Relaxed structures from a DFT study of CH2CCHCCH adsorbed on Al/Ir-terminated IrAl(110)

They can include metastable forms and reference structures, such as a clean host or a free molecule. Learned potentials proposed many of the starting structures, and made any amorphous part.

A slab (Al32C5H4Ir32), relaxed in rev-vdW-DF2 with the first 32 atoms held:
73
Lattice="10.4141 0 0 -3.4714 9.8185 0 0 0 22.5" pbc="T T F"
Ir 0.868 1.227 6
Al 3.471 1.227 6
Ir 6.075 1.227 6
Al 8.678 1.227 6
Al 0 3.682 6
Ir 2.603 3.682 6
Al 5.207 3.682 6
Ir 7.81 3.682 6
Ir -0.868 6.136 6
Al 1.736 6.136 6
Ir 4.339 6.136 6
Al 6.943 6.136 6
Al -1.736 8.591 6
Ir 0.868 8.591 6
Al 3.471 8.591 6
Ir 6.075 8.591 6
Al 0 0 8.126
Ir 2.603 0 8.126
Al 5.207 0 8.126
Ir 7.81 0 8.126
Ir -0.868 2.455 8.126
Al 1.736 2.455 8.126
Ir 4.339 2.455 8.126
Al 6.943 2.455 8.126
Al -1.736 4.909 8.126
Ir 0.868 4.909 8.126
Al 3.471 4.909 8.126
Ir 6.075 4.909 8.126
Ir -2.603 7.364 8.126
Al 0 7.364 8.126
Ir 2.603 7.364 8.126
Al 5.207 7.364 8.126
Ir 0.866 1.228 10.226
Ir 6.079 1.229 10.234
Ir 2.617 3.674 10.209
Ir 7.834 3.675 10.219
Ir -0.875 6.135 10.192
Ir 4.337 6.139 10.201
Al 6.935 6.123 10.238
Al 1.734 6.15 10.233
Ir 0.854 8.592 10.208
Ir 6.048 8.605 10.204
Al 3.486 1.225 10.271
Al 8.668 1.234 10.289
Al -0.011 3.701 10.29
Al 5.211 3.675 10.312
Al -1.738 8.568 10.277
Al 3.459 8.593 10.303
Ir 0.9 5.011 12.259
Ir 6.081 4.953 12.287
Ir 2.587 7.325 12.283
Ir 7.757 7.281 12.26
Ir -0.796 9.791 12.29
Ir 7.846 0.09 12.413
Ir 4.303 2.318 12.404
Ir 9.48 2.426 12.361
Al 1.635 2.616 12.351
Al -3.391 9.694 12.405
Al 6.865 2.517 12.493
Al -1.701 4.881 12.548
Al 3.511 4.895 12.482
Al -0.051 7.373 12.537
Al 5.168 7.398 12.519
Al 1.814 9.763 12.519
C 2.026 1.161 13.893
C 9.918 1.228 14.048
C 2.945 2.175 14.041
C 8.663 0.502 14.429
C 0.739 0.818 14.542
H 7.926 1.14 14.931
H 2.946 2.842 14.916
H 5.365 9.411 15.027
H 0.774 0.103 15.377

A slab (Al32C5H4Ir32), relaxed in rev-vdW-DF2 with the first 32 atoms held:
73
Lattice="10.4141 0 0 -3.4714 9.8185 0 0 0 22.5" pbc="T T F"
Ir 0.868 1.227 6
Al 3.471 1.227 6
Ir 6.075 1.227 6
Al 8.678 1.227 6
Al 0 3.682 6
Ir 2.603 3.682 6
Al 5.207 3.682 6
Ir 7.81 3.682 6
Ir -0.868 6.136 6
Al 1.736 6.136 6
Ir 4.339 6.136 6
Al 6.943 6.136 6
Al -1.736 8.591 6
Ir 0.868 8.591 6
Al 3.471 8.591 6
Ir 6.075 8.591 6
Al 0 0 8.126
Ir 2.603 0 8.126
Al 5.207 0 8.126
Ir 7.81 0 8.126
Ir -0.868 2.455 8.126
Al 1.736 2.455 8.126
Ir 4.339 2.455 8.126
Al 6.943 2.455 8.126
Al -1.736 4.909 8.126
Ir 0.868 4.909 8.126
Al 3.471 4.909 8.126
Ir 6.075 4.909 8.126
Ir -2.603 7.364 8.126
Al 0 7.364 8.126
Ir 2.603 7.364 8.126
Al 5.207 7.364 8.126
Al 3.474 1.23 10.238
Ir 6.094 1.202 10.208
Ir 0.852 1.25 10.214
Ir 2.598 3.685 10.195
Al 5.187 3.663 10.244
Ir 7.835 3.67 10.193
Ir -0.89 6.155 10.209
Ir 4.342 6.154 10.218
Ir 0.873 8.588 10.203
Al 8.686 1.217 10.268
Al 0.012 3.706 10.251
Al 1.735 6.138 10.257
Al 6.932 6.133 10.278
Al -1.722 8.593 10.293
Al 3.477 8.583 10.309
Ir 6.088 8.578 10.272
Ir 6.043 4.841 12.223
Ir 2.661 0.051 12.268
Ir 4.288 2.428 12.273
Ir 0.878 4.91 12.265
Ir 2.568 7.328 12.294
Ir 7.794 0.12 12.384
Ir 9.518 2.416 12.366
Al 6.826 2.484 12.441
Al 8.702 4.833 12.449
Ir -2.552 7.228 12.38
Al -3.318 9.756 12.425
Al 1.709 2.465 12.547
Al 3.463 4.873 12.528
Al -0.008 7.369 12.504
Al 1.749 9.809 12.537
Al 5.088 7.292 12.682
C 8.605 1.52 14.006
C 9 0.175 14.052
C 6.47 7.734 14.094
C 7.497 6.863 14.556
C 6.449 9.121 14.569
H 7.269 5.806 14.708
H 8.024 1.972 14.821
H -2.149 7.26 15.232
H -3.305 9.432 15.39

A slab (Al32C5H4Ir32), relaxed in rev-vdW-DF2 with the first 32 atoms held:
73
Lattice="10.4141 0 0 -3.4714 9.8185 0 0 0 22.5" pbc="T T F"
Ir 0.868 1.227 6
Al 3.471 1.227 6
Ir 6.075 1.227 6
Al 8.678 1.227 6
Al 0 3.682 6
Ir 2.603 3.682 6
Al 5.207 3.682 6
Ir 7.81 3.682 6
Ir -0.868 6.136 6
Al 1.736 6.136 6
Ir 4.339 6.136 6
Al 6.943 6.136 6
Al -1.736 8.591 6
Ir 0.868 8.591 6
Al 3.471 8.591 6
Ir 6.075 8.591 6
Al 0 0 8.126
Ir 2.603 0 8.126
Al 5.207 0 8.126
Ir 7.81 0 8.126
Ir -0.868 2.455 8.126
Al 1.736 2.455 8.126
Ir 4.339 2.455 8.126
Al 6.943 2.455 8.126
Al -1.736 4.909 8.126
Ir 0.868 4.909 8.126
Al 3.471 4.909 8.126
Ir 6.075 4.909 8.126
Ir -2.603 7.364 8.126
Al 0 7.364 8.126
Ir 2.603 7.364 8.126
Al 5.207 7.364 8.126
Al 3.488 1.238 10.24
Ir 6.114 1.191 10.233
Ir 0.857 1.266 10.196
Ir 2.598 3.686 10.204
Ir 7.844 3.67 10.218
Ir 4.333 6.128 10.195
Ir -0.903 6.156 10.233
Ir 0.868 8.584 10.201
Ir 6.048 8.606 10.224
Al 8.688 1.238 10.273
Al 0.005 3.708 10.3
Al 5.208 3.667 10.268
Al 1.718 6.128 10.257
Al 6.937 6.135 10.274
Al -1.735 8.592 10.289
Al 3.45 8.56 10.279
Al 0.168 0.068 12.349
Ir 2.677 0.058 12.252
Ir 4.323 2.433 12.277
Ir 0.878 4.935 12.296
Ir 6.059 4.893 12.268
Ir 2.566 7.311 12.281
Ir 7.789 7.349 12.348
Ir 7.838 0.015 12.359
Ir 9.479 2.384 12.42
Al 1.723 2.493 12.546
Al 6.874 2.479 12.474
Al -1.727 4.901 12.512
Al 5.138 7.277 12.456
Al -0.026 7.384 12.528
Al 1.764 9.798 12.529
Al 3.47 4.87 12.562
C 5.647 9.171 13.843
C 6.749 8.342 13.917
C 9.053 1.793 14.401
C 8.413 0.44 14.459
H 7.242 8.281 14.898
H 7.676 0.238 15.245
C 9.194 2.522 15.526
H -0.782 3.521 15.516
H 8.884 2.122 16.498

A slab (Al32C5H4Ir32), relaxed in rev-vdW-DF2 with the first 32 atoms held:
73
Lattice="10.4141 0 0 -3.4714 9.8185 0 0 0 22.5" pbc="T T F"
Ir 0.868 1.227 6
Al 3.471 1.227 6
Ir 6.075 1.227 6
Al 8.678 1.227 6
Al 0 3.682 6
Ir 2.603 3.682 6
Al 5.207 3.682 6
Ir 7.81 3.682 6
Ir -0.868 6.136 6
Al 1.736 6.136 6
Ir 4.339 6.136 6
Al 6.943 6.136 6
Al -1.736 8.591 6
Ir 0.868 8.591 6
Al 3.471 8.591 6
Ir 6.075 8.591 6
Al 0 0 8.126
Ir 2.603 0 8.126
Al 5.207 0 8.126
Ir 7.81 0 8.126
Ir -0.868 2.455 8.126
Al 1.736 2.455 8.126
Ir 4.339 2.455 8.126
Al 6.943 2.455 8.126
Al -1.736 4.909 8.126
Ir 0.868 4.909 8.126
Al 3.471 4.909 8.126
Ir 6.075 4.909 8.126
Ir -2.603 7.364 8.126
Al 0 7.364 8.126
Ir 2.603 7.364 8.126
Al 5.207 7.364 8.126
Ir 0.867 1.227 10.207
Al 3.472 1.2 10.238
Ir 6.088 1.231 10.2
Ir 2.564 3.671 10.2
Ir 7.78 3.705 10.234
Ir -0.85 6.122 10.226
Ir 4.322 6.153 10.215
Ir 0.915 8.559 10.233
Ir 6.089 8.6 10.194
Al 8.688 1.247 10.254
Al -0.017 3.674 10.295
Al 5.204 3.68 10.29
Al 1.722 6.117 10.267
Al 6.938 6.137 10.271
Al -1.712 8.594 10.272
Al 3.501 8.628 10.26
Ir 2.639 0.003 12.28
Ir 7.861 0.051 12.274
Ir 4.326 2.352 12.254
Ir 9.54 2.438 12.291
Ir 2.648 7.342 12.302
Ir -2.592 7.365 12.264
Al 3.471 4.703 12.369
Ir 6.073 4.929 12.359
Ir 0.958 4.98 12.405
Al 5.277 7.452 12.444
Al 0.049 0.011 12.541
Al 6.927 2.467 12.529
Al -1.719 4.886 12.457
Al 1.769 9.783 12.505
Al 1.713 2.447 12.563
Al -0.064 7.415 12.682
C 3.617 6.322 13.828
C 4.786 5.596 13.936
C 1.106 6.086 14.215
C 2.4 6.798 14.42
H 5.018 5.173 14.923
H -0.948 6.088 14.912
C 0.043 6.54 14.973
H 2.445 7.571 15.198
H 0.199 7.245 15.799

A slab (Al32C5H4Ir32), relaxed in rev-vdW-DF2 with the first 32 atoms held:
73
Lattice="10.4141 0 0 -3.4714 9.8185 0 0 0 22.5" pbc="T T F"
Ir 0.868 1.227 6
Al 3.471 1.227 6
Ir 6.075 1.227 6
Al 8.678 1.227 6
Al 0 3.682 6
Ir 2.603 3.682 6
Al 5.207 3.682 6
Ir 7.81 3.682 6
Ir -0.868 6.136 6
Al 1.736 6.136 6
Ir 4.339 6.136 6
Al 6.943 6.136 6
Al -1.736 8.591 6
Ir 0.868 8.591 6
Al 3.471 8.591 6
Ir 6.075 8.591 6
Al 0 0 8.126
Ir 2.603 0 8.126
Al 5.207 0 8.126
Ir 7.81 0 8.126
Ir -0.868 2.455 8.126
Al 1.736 2.455 8.126
Ir 4.339 2.455 8.126
Al 6.943 2.455 8.126
Al -1.736 4.909 8.126
Ir 0.868 4.909 8.126
Al 3.471 4.909 8.126
Ir 6.075 4.909 8.126
Ir -2.603 7.364 8.126
Al 0 7.364 8.126
Ir 2.603 7.364 8.126
Al 5.207 7.364 8.126
Ir 0.846 1.23 10.209
Ir 6.08 1.224 10.193
Ir 2.585 3.715 10.212
Al 5.195 3.679 10.24
Ir 7.825 3.664 10.213
Ir 4.336 6.144 10.2
Ir -0.904 6.151 10.247
Ir 0.871 8.592 10.192
Ir 6.117 8.56 10.24
Al 8.679 1.211 10.292
Al 3.477 1.253 10.251
Al 0.004 3.678 10.282
Al 6.924 6.131 10.302
Al 1.735 6.151 10.29
Al -1.724 8.601 10.275
Al 3.481 8.594 10.254
Ir 2.665 0.039 12.246
Ir 4.366 2.469 12.274
Ir 6.006 4.842 12.271
Ir 0.876 4.862 12.331
Ir 2.632 7.409 12.284
Ir 4.33 9.782 12.28
Ir -0.742 2.446 12.375
Al 8.536 4.885 12.365
Ir -2.545 7.418 12.446
Al 10.402 0.023 12.456
Al 1.818 2.448 12.513
Al 6.957 2.401 12.475
Al 5.212 7.326 12.48
Al 0.092 7.397 12.474
Al 5.225 0.029 12.561
Al 3.436 4.92 12.555
C -1.074 3.653 14.046
C -0.433 4.874 13.977
C -1.633 6.977 14.263
C -2.565 8 14.585
C -0.846 6.025 14.809
H -2.208 9.018 14.783
H 8.694 3.402 14.902
H 6.963 7.715 15.161
H -0.617 6.043 15.882
